Relaxed surfaces of ZnGa2S4 (Fd-3m)

Miller indices refer to the conventional cell with roughly a = 10.1 Å. A slab's termination, or an adsorbate's site, needn't be the most stable one. Unless it was free, the lattice is the bulk crystal's, which may come from another functional.

A (111) slab (8 Ga, 16 S and 4 Zn atoms), relaxed in r2SCAN with the first 11 atoms held:
28
Lattice="7.1674 0 0 -3.5837 6.2072 0 0 0 24.9128" pbc="T T F"
S 1.792 3.104 11.213
S 3.703 0.069 11.31
S 7.048 0.069 11.31
S 5.376 2.966 11.31
Zn -1.792 5.173 12.091
Ga 5.376 1.035 12.822
Zn 1.792 3.104 13.554
S -0.12 2 14.334
S 3.703 2 14.334
S 1.792 5.311 14.334
S -1.792 5.173 14.432
Ga 1.792 3.104 6.887
Zn -1.792 5.173 8.316
S 1.792 1.189 8.448
S 0.133 4.061 8.448
S 3.45 4.061 8.448
S 5.376 1.035 8.562
Ga -0.059 2.035 9.892
Ga 3.642 2.035 9.892
Ga 1.792 5.24 9.892
Ga -1.792 3.106 15.876
Ga -3.582 6.206 15.876
Ga -0.002 6.206 15.876
S 5.376 1.035 17.115
Zn 1.792 3.104 17.063
S 1.792 0.89 17.223
S -0.125 4.21 17.223
S 3.709 4.21 17.223

A (211) slab (20 Ga, 40 S and 10 Zn atoms), relaxed in r2SCAN with the first 22 atoms held:
70
Lattice="7.1674 0 0 0 17.5565 0 0 0 24.4233" pbc="T T F"
S 5.376 1.512 10.281
S 0.12 7.364 11.108
S 3.464 7.364 11.108
Ga 0 2.926 11.177
Ga 3.584 2.926 11.177
S 3.703 16.045 11.246
S 7.048 16.045 11.246
S 1.792 4.34 12.074
Ga 5.376 0 12.212
S 5.376 4.243 12.212
Zn 5.376 6.584 12.212
Ga 1.792 8.778 12.212
Zn 5.376 10.973 12.212
S 5.376 13.314 12.212
S 1.792 13.216 12.35
S 3.703 1.512 13.177
S 7.048 1.512 13.177
Ga 0 14.63 13.246
Ga 3.584 14.63 13.246
S 0.12 10.193 13.315
S 3.464 10.193 13.315
S 5.376 16.045 14.143
S 3.652 1.716 6.626
S 7.097 1.725 6.627
Ga 1.791 1.535 7.625
S 5.376 16.207 7.793
Zn 5.375 1.125 7.892
S 5.377 7.789 7.989
S 1.792 7.443 8.082
S 1.792 16.369 8.173
Zn 5.377 5.624 8.838
S 0.054 13.142 8.778
S 3.526 13.143 8.779
Ga 3.673 15.383 8.959
Ga 7.079 15.381 8.96
S 0.048 4.398 9.182
S 3.537 4.398 9.182
Ga 0.055 8.603 9.191
Ga 3.531 8.602 9.191
Ga 1.793 5.757 9.849
Ga 5.374 12.618 9.932
S 1.793 10.112 10.003
S 5.375 10.33 10.002
S 1.792 1.716 10.101
Zn 1.79 12.461 10.197
Zn 1.792 17.106 10.59
Zn 1.792 0.451 13.833
Zn 1.79 5.095 14.227
S 1.792 15.84 14.322
S 5.375 7.227 14.421
S 1.793 7.444 14.42
Ga 5.374 4.938 14.491
Ga 1.793 11.8 14.575
Ga 0.055 8.953 15.232
Ga 3.531 8.954 15.233
S 0.048 13.158 15.241
S 3.537 13.158 15.242
Ga 3.673 2.174 15.464
Ga 7.079 2.175 15.463
S 0.054 4.415 15.645
S 3.526 4.413 15.645
Zn 5.377 11.933 15.585
S 1.792 1.187 16.251
S 1.792 10.113 16.341
S 5.377 9.768 16.434
Zn 5.375 16.431 16.531
S 5.376 1.35 16.63
Ga 1.791 16.021 16.798
S 3.652 15.84 17.797
S 7.097 15.832 17.796
